Relaxed point defects in CaAl2S2Te2 (R-3m)

Each is one defect in a periodic cell, named by the atoms that it adds and removes. Nearby atoms may have rearranged, and its site needn't be the most stable one. Unless it was free, the lattice is the bulk crystal's, which may come from another functional.

S in place of one Ca atom (Al14Ca6S15Te14, charge -3, atomic moments summing to 0.6 μB), loosely relaxed in r2SCAN+rVV10:
49
Lattice="-10.3321 3.5791 0 -2.0664 10.7374 0 0 -4.7722 -13.3116" pbc="T T T"
Ca -1.783 -1.556 -13.106
Ca -8.344 2.184 -13.137
S -3.784 -0.077 -12.039
S -6.233 3.582 -11.953
S -8.441 7.197 -11.967
S -2.149 3.731 -11.922
S -10.267 3.806 -11.884
S -6.936 0.326 -11.385
S -10.068 0.429 -11.443
S -5.147 7.012 -11.26
Al -4.977 0.105 -10.231
Al -3.455 7.423 -9.964
Al -8.504 0.014 -9.822
Al -6.303 3.546 -9.778
Al -2.167 3.486 -9.802
Al -8.401 7.16 -9.79
Al -10.403 3.544 -9.718
Te -4.277 2.221 -8.683
Te -6.309 5.951 -8.697
Te -2.041 -1.219 -8.531
Te -8.328 2.383 -8.483
Te -10.414 5.943 -8.543
Te -2.144 5.759 -8.371
Te -8.347 9.41 -8.41
Te -4.145 -0.063 -4.886
Te -10.326 3.528 -4.897
Te -6.142 3.543 -4.894
Te -2.034 3.507 -4.908
Te -8.242 7.099 -4.922
Te -4.123 7.11 -4.879
Te -10.331 10.689 -4.87
Al -4.085 2.315 -3.671
Al -8.248 2.366 -3.659
Al -6.196 5.928 -3.66
Al -10.303 5.901 -3.639
Al -2.071 5.885 -3.65
Al -8.285 9.463 -3.648
Al -4.133 9.497 -3.623
S -3.939 2.303 -1.516
S -8.17 2.456 -1.54
S -10.235 5.817 -1.521
S -2.084 5.764 -1.505
S -6.216 5.983 -1.508
S -8.4 9.402 -1.5
S -4.126 9.547 -1.499
Ca -6.01 3.539 -0.162
Ca -6.316 10.621 -0.141
Ca -10.498 10.855 -0.102
Ca -4.085 7.173 -0.047

S in place of one Al atom (Al13Ca7S15Te14, charge +2, atomic moments summing to 0.6 μB), loosely relaxed in r2SCAN+rVV10:
49
Lattice="-10.3321 3.5791 0 -2.0664 10.7374 0 0 -4.7722 -13.3116" pbc="T T T"
Ca -2.074 -1.313 -13.188
Ca -4.243 2.448 -13.175
Ca -10.223 6.025 -13.179
S -8.262 0.001 -11.866
S -10.364 3.585 -11.857
S -2.064 3.554 -11.878
S -4.115 0.015 -11.85
S -6.284 3.627 -11.79
S -4.138 7.063 -11.828
S -8.186 7.209 -11.797
Al -8.263 0.007 -9.702
Al -4.121 0.01 -9.673
Al -10.333 3.585 -9.68
Al -2.051 3.584 -9.704
Al -4.121 7.135 -9.663
Al -6.204 3.602 -9.622
Al -8.245 7.183 -9.629
Te -2.066 -1.209 -8.481
Te -8.281 2.375 -8.467
Te -4.111 2.396 -8.471
Te -10.339 5.968 -8.475
Te -2.047 5.95 -8.485
Te -8.273 9.58 -8.455
Te -6.188 5.985 -8.415
Te -4.131 -0.02 -4.91
Te -2.078 3.542 -4.914
Te -10.352 3.592 -4.892
Te -6.203 3.563 -4.895
Te -8.268 7.162 -4.902
Te -4.17 7.176 -4.91
Te -10.318 10.764 -4.907
Al -8.28 2.436 -3.636
Al -4.179 2.353 -3.638
Al -10.303 5.942 -3.637
Al -6.249 5.94 -3.636
Al -8.238 9.519 -3.639
Al -4.138 9.575 -3.631
S -2.074 5.958 -3.538
S -2.067 5.969 -1.569
S -8.271 2.345 -1.484
S -4.105 2.413 -1.487
S -10.368 6 -1.485
S -6.159 5.986 -1.485
S -4.118 9.498 -1.48
S -8.319 9.553 -1.486
Ca -10.319 3.574 -0.007
Ca -6.194 3.593 -0.005
Ca -8.282 7.155 0.001
Ca -6.207 10.733 -0.024

Te in place of one Ca atom (Al14Ca6S14Te15, charge -2), loosely relaxed in r2SCAN+rVV10:
49
Lattice="-10.3321 3.5791 0 -2.0664 10.7374 0 0 -4.7722 -13.3116" pbc="T T T"
Ca -6.04 5.92 -13.296
S -4.176 -0.066 -11.917
S -10.254 3.542 -11.892
S -6.344 3.506 -11.883
Te -2.844 5.083 -11.9
S -8.21 7.115 -11.878
S -8.198 0.036 -11.777
S -2.11 -3.319 -11.688
S -1.905 2.611 -11.635
Al -4.104 0.138 -9.767
Al -8.203 0.171 -9.657
Al -6.176 3.686 -9.74
Al -10.286 3.763 -9.737
Al -2.145 3.813 -9.745
Al -8.245 7.275 -9.72
Al -4.065 7.337 -9.514
Te -2.044 -0.952 -8.459
Te -4.153 2.504 -8.493
Te -8.245 2.564 -8.458
Te -10.306 6.144 -8.478
Te -6.182 6.058 -8.49
Te -8.196 9.647 -8.486
Te -1.985 6.182 -8.304
Te -4.16 7.102 -4.955
Te -4.174 0.023 -4.948
Te -2.077 3.544 -4.878
Te -10.314 3.563 -4.903
Te -8.273 7.142 -4.853
Te -10.306 10.725 -4.851
Te -6.215 3.557 -4.847
Al -4.179 9.512 -3.776
Al -6.204 5.943 -3.654
Al -2.084 5.952 -3.712
Al -8.291 2.365 -3.585
Al -4.148 2.36 -3.639
Al -10.354 5.923 -3.614
Al -8.24 9.525 -3.646
S -4.228 9.473 -1.662
S -2.08 6.003 -1.557
S -8.349 2.395 -1.461
S -4.143 2.362 -1.479
S -10.394 5.865 -1.489
S -6.153 5.924 -1.501
S -8.159 9.492 -1.492
Ca -2.028 3.635 -0.097
Ca -8.321 7.014 -0.082
Ca -10.238 10.724 -0.143
Ca -6.297 3.546 -0.014
Ca -4.132 7.232 -0.005

Te in place of one Ca atom (Al14Ca6S14Te15, charge -4), loosely relaxed in r2SCAN+rVV10:
49
Lattice="-10.3321 3.5791 0 -2.0664 10.7374 0 0 -4.7722 -13.3116" pbc="T T T"
Ca -6.341 -1.248 -13.287
Ca -2.192 -0.974 -13.304
Ca -6.076 6.029 -13.19
S -4.45 0.324 -12.053
S -10.254 3.345 -11.857
S -6.42 3.537 -11.945
S -8.339 7.042 -11.875
S -8.376 -0.166 -11.798
S -1.836 2.594 -11.731
Te -3.441 5.478 -11.413
S -3.145 -2.466 -11.196
Al -3.86 -0.525 -10.12
Al -5.393 4.01 -10.075
Al -2.079 3.676 -9.844
Al -8.149 0.078 -9.665
Al -10.103 3.562 -9.677
Al -8.16 7.124 -9.696
Al -4.028 7.236 -9.558
Te -4.03 2.325 -8.626
Te -8.007 2.444 -8.566
Te -8.064 9.539 -8.615
Te -10.224 5.973 -8.536
Te -6.139 5.959 -8.382
Te -1.865 -1.021 -8.342
Te -1.79 5.973 -8.253
Te -4.157 7.167 -4.953
Te -4.165 0.029 -4.945
Te -2.09 3.542 -4.921
Te -10.291 3.591 -4.875
Te -6.21 3.563 -4.881
Te -8.308 7.145 -4.866
Te -10.283 10.742 -4.887
Al -2.075 5.957 -3.764
Al -6.217 5.956 -3.681
Al -4.159 9.567 -3.712
Al -8.27 2.366 -3.579
Al -4.154 2.378 -3.637
Al -10.392 5.951 -3.575
Al -8.239 9.529 -3.637
S -2.11 6.051 -1.619
S -4.16 9.701 -1.603
S -4.175 2.395 -1.483
S -6.148 5.942 -1.539
S -10.52 5.993 -1.455
S -8.101 9.435 -1.498
S -10.408 13.063 -1.461
Ca -10.226 10.594 -0.134
Ca -8.329 6.899 -0.028
Ca -4.077 7.448 -0.045

Te in place of one Ca atom (Al14Ca6S14Te15, charge -1, atomic moments summing to 0.6 μB), loosely relaxed in r2SCAN+rVV10:
49
Lattice="-10.3321 3.5791 0 -2.0664 10.7374 0 0 -4.7722 -13.3116" pbc="T T T"
Te -2.548 5.24 -11.985
S -4.169 -0.057 -11.909
S -10.263 3.56 -11.886
S -6.185 3.573 -11.891
S -8.247 7.121 -11.876
S -8.33 -0.037 -11.75
S -2.125 -3.398 -11.693
S -1.939 2.725 -11.725
Al -4.112 0.141 -9.756
Al -2.107 3.811 -9.752
Al -6.179 3.696 -9.73
Al -10.298 3.754 -9.729
Al -8.252 7.272 -9.716
Al -8.24 0.138 -9.602
Al -4.097 7.329 -9.5
Te -2.052 -0.966 -8.457
Te -4.129 2.531 -8.512
Te -8.248 2.559 -8.472
Te -10.322 6.138 -8.487
Te -6.21 6.059 -8.464
Te -8.205 9.65 -8.479
Te -2.026 6.153 -8.276
Te -4.154 0.015 -4.925
Te -2.07 3.532 -4.871
Te -10.329 3.566 -4.866
Te -6.215 3.553 -4.854
Te -8.291 7.132 -4.868
Te -4.168 7.124 -4.908
Te -10.308 10.731 -4.855
Al -6.227 5.938 -3.665
Al -2.08 5.939 -3.728
Al -8.244 9.515 -3.673
Al -4.167 9.524 -3.706
Al -8.29 2.368 -3.587
Al -4.151 2.366 -3.645
Al -10.35 5.929 -3.581
S -2.058 5.959 -1.567
S -4.228 9.486 -1.578
S -8.348 2.384 -1.455
S -4.153 2.4 -1.48
S -6.208 5.898 -1.502
S -8.164 9.46 -1.512
S -10.355 5.859 -1.449
Ca -10.225 10.695 -0.195
Ca -2.017 3.605 -0.093
Ca -4.144 7.141 -0.125
Ca -6.13 10.738 -0.05
Ca -6.301 3.537 -0.016
Ca -8.294 7.047 -0.043

Te in place of one Ca atom (Al14Ca6S14Te15, charge -3, atomic moments summing to 0.6 μB), loosely relaxed in r2SCAN+rVV10:
49
Lattice="-10.3321 3.5791 0 -2.0664 10.7374 0 0 -4.7722 -13.3116" pbc="T T T"
Ca -6.324 -1.191 -13.29
Ca -6.153 6 -13.266
S -4.298 0.293 -12.016
S -10.381 3.532 -11.869
S -6.435 3.526 -11.942
S -8.352 7.077 -11.879
S -8.384 -0.116 -11.831
S -1.854 3.074 -11.664
Te -3.423 5.487 -11.572
S -3.083 -2.642 -11.263
Al -3.813 -0.752 -10.169
Al -5.291 4.021 -10.148
Al -8.09 0.049 -9.707
Al -10.098 3.497 -9.692
Al -8.115 7.077 -9.711
Al -1.903 3.497 -9.501
Al -3.947 7.155 -9.542
Te -8.043 2.378 -8.551
Te -8.027 9.481 -8.622
Te -4.039 2.38 -8.55
Te -1.849 -1.11 -8.361
Te -10.099 5.86 -8.419
Te -6.076 5.91 -8.42
Te -1.756 5.927 -8.292
Te -4.197 0.039 -4.953
Te -10.322 3.61 -4.877
Te -6.231 3.589 -4.884
Te -2.1 3.578 -4.877
Te -8.312 7.167 -4.856
Te -4.175 7.16 -4.931
Te -10.316 10.758 -4.872
Al -4.185 2.389 -3.661
Al -6.237 5.967 -3.662
Al -2.093 5.991 -3.719
Al -4.188 9.574 -3.745
Al -8.29 2.395 -3.599
Al -10.396 5.963 -3.582
Al -8.27 9.549 -3.643
S -2.134 6.072 -1.561
S -4.207 9.673 -1.629
S -8.337 2.388 -1.475
S -4.218 2.398 -1.502
S -10.507 5.952 -1.457
S -6.194 5.979 -1.51
S -8.194 9.469 -1.492
Ca -2.182 3.72 -0.076
Ca -4.157 7.421 -0.074
Ca -10.279 10.703 -0.14
Ca -8.399 6.978 -0.014

Te in place of one Al atom (Al13Ca7S14Te15, charge +3), relaxed in r2SCAN+rVV10:
49
Lattice="-10.3321 3.5791 0 -2.0664 10.7374 0 0 -4.7722 -13.3116" pbc="T T T"
Ca -6.198 -1.183 -13.31
Ca -8.281 2.384 -13.304
Ca -2.069 -1.311 -13.18
Ca -4.233 2.448 -13.163
Ca -10.237 6.014 -13.176
S -8.267 -0.003 -11.853
S -4.122 0.005 -11.834
S -10.357 3.573 -11.834
S -6.286 3.631 -11.779
S -2.061 3.569 -11.85
S -4.134 7.056 -11.816
S -8.195 7.206 -11.787
Al -8.27 0.002 -9.691
Al -4.121 0.004 -9.663
Al -10.345 3.582 -9.662
Al -2.053 3.575 -9.681
Al -4.139 7.137 -9.655
Al -6.205 3.605 -9.614
Al -8.256 7.174 -9.622
Te -2.07 -1.213 -8.456
Te -8.276 2.375 -8.457
Te -4.113 2.389 -8.455
Te -10.336 5.962 -8.45
Te -2.055 5.952 -8.463
Te -6.196 5.984 -8.4
Te -8.274 9.578 -8.447
Te -2.082 3.412 -5.017
Te -4.276 7.231 -4.99
Te -10.157 10.845 -5.041
Te -4.124 0.005 -4.93
Te -10.335 3.557 -4.917
Te -6.189 3.604 -4.913
Te -8.289 7.172 -4.923
Te -2.057 5.959 -3.685
Al -4.221 2.343 -3.627
Al -8.243 2.462 -3.64
Al -10.286 5.899 -3.639
Al -6.298 5.948 -3.622
Al -8.2 9.518 -3.636
Al -4.139 9.62 -3.624
S -8.262 2.337 -1.497
S -4.104 2.42 -1.488
S -10.363 5.994 -1.496
S -6.162 5.989 -1.481
S -4.124 9.502 -1.483
S -8.314 9.556 -1.492
S -2.089 5.96 -1.379
Ca -10.317 3.572 -0.011
Ca -6.207 10.739 -0.017

Ca in place of one S atom (Al14Ca8S13Te14, charge +2), loosely relaxed in r2SCAN+rVV10:
49
Lattice="-10.3321 3.5791 0 -2.0664 10.7374 0 0 -4.7722 -13.3116" pbc="T T T"
Ca -2.101 -1.212 -13.286
Ca -10.297 -1.055 -13.268
Ca -4.525 2.514 -12.835
Ca -9.954 5.999 -12.829
S -2.055 3.521 -12.094
S -4.112 0.021 -11.857
S -8.189 0.051 -11.885
S -10.387 3.498 -11.856
S -4.139 7.149 -11.851
S -7.981 7.416 -11.752
S -6.564 3.847 -11.748
Al -2.048 3.59 -9.869
Al -8.235 0.033 -9.711
Al -4.135 -0.018 -9.676
Al -10.333 3.532 -9.677
Al -4.135 7.167 -9.672
Al -6.304 3.673 -9.594
Al -8.162 7.251 -9.59
Te -4.124 2.441 -8.633
Te -2.039 5.924 -8.588
Te -10.331 5.989 -8.629
Te -2.076 -1.192 -8.453
Te -8.304 2.368 -8.409
Te -8.28 9.618 -8.407
Te -6.168 6.018 -8.346
Te -2.032 3.375 -5.058
Te -4.238 -0.088 -4.914
Te -6.15 3.6 -4.904
Te -10.313 3.423 -4.806
Te -8.267 7.113 -4.832
Te -4.022 7.026 -4.722
Te -10.441 10.624 -4.721
Al -4.103 2.304 -3.769
Al -8.091 2.337 -3.709
Al -10.333 5.838 -3.715
Al -4.296 9.489 -3.724
Al -6.18 5.984 -3.622
Al -8.358 9.49 -3.605
Al -2.096 5.226 -3.152
Ca -2.054 7.94 -2.169
S -4.085 2.48 -1.599
S -10.423 6.012 -1.545
S -4.138 9.478 -1.492
S -10.291 13.046 -1.478
S -6.131 6.067 -1.444
S -8.312 9.615 -1.431
Ca -6.149 3.666 -0.08
Ca -8.335 7.171 -0.093
Ca -6.178 10.851 -0.092

Ca in place of one S atom (Al14Ca8S13Te14, charge +4), relaxed in r2SCAN+rVV10:
49
Lattice="-10.3321 3.5791 0 -2.0664 10.7374 0 0 -4.7722 -13.3116" pbc="T T T"
Ca -6.207 -1.112 -13.258
Ca -10.038 6.095 -12.991
Ca -1.976 -1.557 -12.684
Ca -4.294 2.74 -12.621
S -4.041 0.104 -11.936
S -8.27 0.065 -11.794
S -10.308 3.62 -11.831
S -7.963 7.333 -11.761
S -1.879 3.633 -11.743
S -6.547 3.799 -11.696
S -4.072 6.712 -11.648
Al -4.085 0.045 -9.727
Al -10.25 3.601 -9.651
Al -8.088 0.127 -9.634
Al -1.962 3.494 -9.578
Al -8.167 7.22 -9.596
Al -6.265 3.687 -9.543
Al -4.209 7.125 -9.518
Te -2.043 -1.158 -8.511
Te -4.129 2.417 -8.506
Te -10.227 5.965 -8.404
Te -1.979 5.98 -8.435
Te -8.171 9.608 -8.432
Te -8.27 2.417 -8.338
Te -6.212 5.998 -8.24
Al -2.017 5.978 -5.702
Te -10.191 10.834 -4.98
Te -2.111 3.468 -4.908
Te -4.22 7.198 -4.896
Te -4.116 -0.088 -4.799
Te -10.361 3.597 -4.808
Te -6.24 3.568 -4.834
Te -8.37 7.155 -4.849
Al -4.259 2.253 -3.658
Al -6.366 5.952 -3.676
Al -8.339 2.387 -3.601
Al -10.37 5.955 -3.556
Al -8.31 9.507 -3.617
Al -4.083 9.544 -3.545
Ca -3.442 5.202 -2.402
S -3.967 2.636 -1.5
S -5.923 6.053 -1.519
S -8.319 9.587 -1.46
S -10.473 6.057 -1.394
S -4.032 9.359 -1.386
S -10.248 13.048 -1.444
Ca -6.157 10.761 -0.102
Ca -10.229 3.558 -0.028
Ca -8.284 7.175 -0.031

Ca in place of one S atom (Al14Ca8S13Te14, charge +3, atomic moments summing to 0.4 μB), relaxed in r2SCAN+rVV10:
49
Lattice="-10.3321 3.5791 0 -2.0664 10.7374 0 0 -4.7722 -13.3116" pbc="T T T"
Ca -10.246 -1.098 -13.27
Ca -2.14 -1.449 -13.122
Ca -4.623 2.59 -12.617
Ca -9.791 5.932 -12.455
S -2.003 3.423 -12.139
S -4.088 0.048 -11.898
S -8.165 0.055 -11.886
S -10.427 3.375 -11.853
S -4.149 6.888 -11.814
S -6.76 3.914 -11.727
S -7.802 7.512 -11.725
Al -2.035 3.564 -9.902
Al -8.215 0.02 -9.712
Al -4.137 -0.03 -9.716
Al -10.341 3.448 -9.678
Al -6.373 3.693 -9.588
Al -4.138 7.096 -9.642
Al -8.089 7.285 -9.579
Te -4.146 2.45 -8.716
Te -10.29 5.959 -8.734
Te -2.008 5.88 -8.599
Te -2.105 -1.23 -8.472
Te -8.312 2.337 -8.385
Te -8.256 9.634 -8.392
Te -6.173 5.993 -8.292
Te -2.058 3.33 -5.151
Te -6.185 3.638 -4.86
Te -4.148 7.159 -4.897
Te -10.347 10.749 -4.864
Te -4.201 -0.06 -4.822
Te -10.323 3.523 -4.849
Te -8.284 7.167 -4.794
Al -2.1 5.669 -4.058
Al -8.198 2.433 -3.668
Al -4.129 2.365 -3.732
Al -10.361 5.912 -3.691
Al -4.178 9.554 -3.67
Al -6.194 6.014 -3.596
Al -8.355 9.533 -3.572
Ca -1.965 7.657 -1.75
S -4.082 2.478 -1.57
S -10.477 5.975 -1.526
S -4.039 9.389 -1.464
S -10.305 13.012 -1.465
S -6.028 6.147 -1.428
S -8.513 9.653 -1.403
Ca -6.207 10.793 -0.187
Ca -6.143 3.692 -0.108
Ca -8.367 7.144 -0.146

Ca in place of one S atom (Al14Ca8S13Te14, charge +1, atomic moments summing to 0.3 μB), relaxed in r2SCAN+rVV10:
49
Lattice="-10.3321 3.5791 0 -2.0664 10.7374 0 0 -4.7722 -13.3116" pbc="T T T"
Ca -10.332 -1.068 -13.303
Ca -4.376 2.448 -12.968
Ca -10.117 6.004 -12.936
S -2.076 -3.526 -11.863
S -8.232 0.028 -11.869
S -2.084 3.615 -11.944
S -4.152 -0.006 -11.826
S -10.38 3.525 -11.833
S -6.427 3.751 -11.783
S -8.076 7.324 -11.783
Al -8.257 0.046 -9.694
Al -4.145 0.01 -9.65
Al -10.337 3.573 -9.658
Al -2.063 3.649 -9.749
Al -4.133 7.2 -9.685
Al -6.271 3.669 -9.616
Al -8.199 7.244 -9.613
Te -4.145 2.447 -8.56
Te -10.329 6.007 -8.558
Te -2.061 6.001 -8.5
Te -2.081 -1.171 -8.442
Te -8.29 2.397 -8.417
Te -6.174 6.032 -8.385
Te -8.294 9.61 -8.413
Te -2.052 3.25 -5.104
Te -4.248 -0.084 -4.888
Te -6.114 3.653 -4.875
Te -10.28 3.425 -4.825
Te -8.267 7.125 -4.818
Te -10.378 10.672 -4.762
Te -4.024 7.047 -4.746
Al -4.263 9.496 -3.754
Al -8.063 2.344 -3.73
Al -4.108 2.301 -3.74
Al -10.325 5.826 -3.727
Al -6.152 6.017 -3.612
Al -8.359 9.492 -3.592
Al -1.933 5.128 -3.192
Ca -2.053 7.838 -2.289
S -4.1 2.443 -1.566
S -10.432 6.038 -1.553
S -4.111 9.476 -1.517
S -10.335 13.056 -1.496
S -6.18 6.036 -1.432
S -8.323 9.6 -1.415
Ca -6.181 3.63 -0.065
Ca -8.331 7.171 -0.055
Ca -6.176 10.81 -0.067
Ca -2.113 3.647 -0.009

Ca in place of one Te atom (Al14Ca8S14Te13, charge +2), relaxed in r2SCAN+rVV10:
49
Lattice="-10.3321 3.5791 0 -2.0664 10.7374 0 0 -4.7722 -13.3116" pbc="T T T"
Ca -2.067 -1.212 -13.268
Ca -4.17 2.388 -13.253
Ca -10.298 5.989 -13.277
S -8.315 -0.037 -11.9
S -2.067 3.661 -11.907
S -4.07 7.079 -11.913
S -4.153 -0.023 -11.805
S -10.341 3.598 -11.825
S -6.245 3.565 -11.812
S -8.206 7.165 -11.842
Al -8.273 0.024 -9.768
Al -2.065 3.792 -9.768
Al -4.037 7.059 -9.773
Al -4.119 -0.02 -9.653
Al -6.182 3.544 -9.654
Al -10.379 3.634 -9.672
Al -8.225 7.185 -9.688
Te -2.029 -1.322 -8.469
Te -8.346 2.384 -8.452
Te -4.03 2.434 -8.467
Te -6.107 5.958 -8.464
Te -10.352 6.093 -8.481
Te -8.321 9.551 -8.44
Ca -2.105 5.895 -6.991
Te -4.153 -0.006 -4.933
Te -6.208 3.545 -4.93
Te -10.349 3.605 -4.929
Te -8.233 7.133 -4.927
Te -2.092 3.595 -4.765
Te -4.117 7.131 -4.782
Te -10.363 10.686 -4.796
Al -8.301 2.428 -3.697
Al -10.264 5.956 -3.672
Al -4.147 9.614 -3.681
Al -4.23 2.325 -3.637
Al -6.255 5.88 -3.641
Al -8.206 9.468 -3.649
Al -2.083 5.955 -3.463
S -8.222 2.358 -1.549
S -4.113 2.374 -1.491
S -10.344 6.009 -1.525
S -6.199 5.962 -1.491
S -8.279 9.544 -1.502
S -4.159 9.49 -1.537
S -2.074 5.977 -1.335
Ca -10.326 3.567 -0.181
Ca -6.186 3.566 -0.028
Ca -8.286 7.166 -0.013
Ca -6.194 10.705 -0.032

Ca in place of one Te atom (Al14Ca8S14Te13, charge +4), relaxed in r2SCAN+rVV10:
49
Lattice="-10.3321 3.5791 0 -2.0664 10.7374 0 0 -4.7722 -13.3116" pbc="T T T"
S -8.339 -0.022 -11.919
S -2.056 3.691 -11.896
S -4.053 7.08 -11.918
S -6.245 3.538 -11.841
S -10.373 3.639 -11.837
S -8.168 7.201 -11.845
S -4.149 0.001 -11.669
Al -7.542 0.435 -10.034
Al -2.039 2.763 -10.019
Al -4.802 7.571 -10.021
Al -10.251 3.508 -9.705
Al -6.127 3.697 -9.709
Al -8.346 7.184 -9.712
Al -4.124 -0.006 -9.507
Te -1.996 -1.254 -8.402
Te -8.18 2.407 -8.439
Te -4.081 2.46 -8.401
Te -10.344 5.932 -8.44
Te -6.188 6.046 -8.431
Te -8.356 9.547 -8.391
Ca -2.101 5.886 -6.864
Te -6.215 3.55 -4.951
Te -10.349 3.596 -4.95
Te -8.248 7.128 -4.959
Te -4.145 -0.008 -4.94
Te -2.102 3.586 -4.753
Te -4.123 7.126 -4.794
Te -10.369 10.695 -4.8
Al -8.307 2.441 -3.713
Al -10.26 5.943 -3.695
Al -6.267 5.879 -3.67
Al -8.203 9.462 -3.689
Al -4.141 9.617 -3.695
Al -4.258 2.319 -3.648
Al -2.09 5.954 -3.458
S -8.218 2.395 -1.561
S -4.126 2.391 -1.503
S -10.363 6.001 -1.546
S -6.196 5.986 -1.52
S -4.132 9.5 -1.546
S -8.277 9.556 -1.541
S -2.057 5.981 -1.332
Ca -10.318 3.581 -0.236
Ca -6.183 3.603 -0.079
Ca -8.308 7.181 -0.097
Ca -6.188 10.704 -0.106
Ca -2.076 3.562 -0.015
Ca -4.163 7.168 -0.011
Ca -10.267 10.794 -0.038

Ca in place of one Te atom (Al14Ca8S14Te13, charge -2), relaxed in r2SCAN+rVV10:
49
Lattice="-10.3321 3.5791 0 -2.0664 10.7374 0 0 -4.7722 -13.3116" pbc="T T T"
Ca -6.193 -1.19 -13.276
Ca -8.283 2.381 -13.297
Ca -6.204 5.952 -13.277
Ca -2.062 -1.207 -13.237
Ca -10.353 6.009 -13.172
Ca -4.122 2.42 -13.15
S -8.294 -0.014 -11.978
S -4.113 7.122 -11.963
S -4.132 -0.021 -11.829
S -10.325 3.578 -11.842
S -6.258 3.568 -11.837
S -2.068 3.712 -11.818
S -8.237 7.166 -11.848
Al -8.801 -0.34 -9.819
Al -3.585 6.839 -9.802
Al -4.132 -0.033 -9.616
Al -6.202 3.527 -9.622
Al -10.303 3.563 -9.627
Al -2.047 4.242 -9.602
Al -8.241 7.129 -9.631
Te -2.038 -1.278 -8.556
Te -8.279 2.23 -8.563
Te -4.097 2.375 -8.552
Te -6.126 5.95 -8.586
Te -10.356 5.965 -8.552
Te -8.309 9.528 -8.553
Ca -2.063 6.209 -7.385
Te -10.336 3.602 -4.962
Te -6.205 3.569 -4.959
Te -8.219 7.161 -4.958
Te -4.137 0.009 -4.947
Te -2.084 3.641 -4.877
Te -4.105 7.15 -4.83
Te -10.349 10.705 -4.831
Al -8.282 2.426 -3.702
Al -4.183 2.369 -3.68
Al -6.232 5.909 -3.657
Al -10.289 5.984 -3.732
Al -8.211 9.499 -3.654
Al -4.135 9.603 -3.69
Al -2.07 5.965 -3.526
S -8.23 2.359 -1.556
S -10.35 6.017 -1.586
S -4.122 2.392 -1.53
S -6.161 5.982 -1.508
S -4.169 9.501 -1.546
S -8.305 9.568 -1.507
S -2.076 5.988 -1.389
Ca -10.335 3.585 -0.103

Ca in place of one Te atom (Al14Ca8S14Te13, charge +3, atomic moments summing to 0.3 μB), relaxed in r2SCAN+rVV10:
49
Lattice="-10.3321 3.5791 0 -2.0664 10.7374 0 0 -4.7722 -13.3116" pbc="T T T"
Ca -4.143 2.365 -13.261
Ca -10.29 5.975 -13.288
S -8.328 -0.045 -11.904
S -10.329 3.557 -11.884
S -2.053 3.627 -11.863
S -4.074 7.08 -11.944
S -4.156 -0.057 -11.757
S -6.246 3.531 -11.83
S -8.179 7.164 -11.843
Al -7.597 0.435 -9.991
Al -4.663 7.533 -9.981
Al -10.283 3.625 -9.745
Al -2.047 3.621 -9.72
Al -6.124 3.676 -9.688
Al -8.329 7.219 -9.703
Al -4.062 0.063 -9.605
Te -8.227 2.461 -8.46
Te -10.331 6.003 -8.461
Te -6.152 6.054 -8.453
Te -1.975 -1.203 -8.438
Te -4.09 2.466 -8.415
Te -8.267 9.595 -8.434
Ca -2.202 5.722 -7.013
Te -4.156 -0.031 -4.93
Te -6.233 3.534 -4.93
Te -10.358 3.571 -4.94
Te -8.249 7.11 -4.934
Te -10.394 10.66 -4.868
Te -4.127 7.108 -4.811
Te -2.103 3.557 -4.736
Al -4.259 2.302 -3.653
Al -8.32 2.385 -3.716
Al -10.264 5.913 -3.684
Al -6.257 5.871 -3.656
Al -8.245 9.461 -3.695
Al -4.152 9.587 -3.687
Al -2.089 5.949 -3.49
S -8.231 2.333 -1.563
S -4.128 2.357 -1.507
S -10.349 5.937 -1.534
S -6.166 5.955 -1.506
S -8.303 9.537 -1.544
S -4.144 9.461 -1.539
S -2.061 5.983 -1.361
Ca -12.386 14.246 -0.18
Ca -6.194 3.557 -0.076
Ca -8.284 7.145 -0.106
Ca -6.206 10.675 -0.103
Ca -2.069 3.559 -0.042

Ca in place of one Te atom (Al14Ca8S14Te13, charge +1, atomic moments summing to 0.4 μB), loosely relaxed in r2SCAN+rVV10:
49
Lattice="-10.3321 3.5791 0 -2.0664 10.7374 0 0 -4.7722 -13.3116" pbc="T T T"
Ca -6.192 -1.193 -13.291
Ca -8.283 2.389 -13.284
Ca -4.159 2.38 -13.263
Ca -10.31 5.999 -13.254
Ca -2.05 -1.223 -13.246
S -2.098 3.657 -11.912
S -4.084 7.064 -11.914
S -8.303 -0.015 -11.846
S -4.122 -0.033 -11.815
S -10.336 3.619 -11.811
S -6.223 3.56 -11.824
S -8.213 7.164 -11.841
Al -2.337 3.97 -9.783
Al -3.912 6.716 -9.782
Al -4.067 -0.106 -9.654
Al -8.339 0.033 -9.676
Al -6.213 3.525 -9.654
Al -8.273 7.198 -9.674
Al -10.401 3.657 -9.644
Te -1.965 -1.463 -8.529
Te -4.089 2.35 -8.492
Te -6.177 5.927 -8.492
Te -10.493 6.208 -8.545
Te -8.33 2.463 -8.435
Te -8.272 9.569 -8.446
Ca -1.955 5.973 -7.142
Te -4.138 0.001 -4.92
Te -10.338 3.618 -4.931
Te -6.198 3.556 -4.921
Te -8.223 7.149 -4.923
Te -2.082 3.616 -4.792
Te -4.096 7.127 -4.813
Te -10.345 10.707 -4.781
Al -8.291 2.447 -3.683
Al -10.268 5.973 -3.675
Al -4.131 9.599 -3.689
Al -4.209 2.343 -3.633
Al -6.238 5.895 -3.643
Al -8.197 9.48 -3.637
Al -2.077 5.96 -3.481
S -8.216 2.371 -1.535
S -4.114 2.388 -1.485
S -10.332 6.012 -1.525
S -6.203 5.963 -1.491
S -8.282 9.542 -1.489
S -4.146 9.493 -1.545
S -2.06 5.962 -1.351
Ca -10.318 3.578 -0.138
Ca -6.189 10.706 -0.022
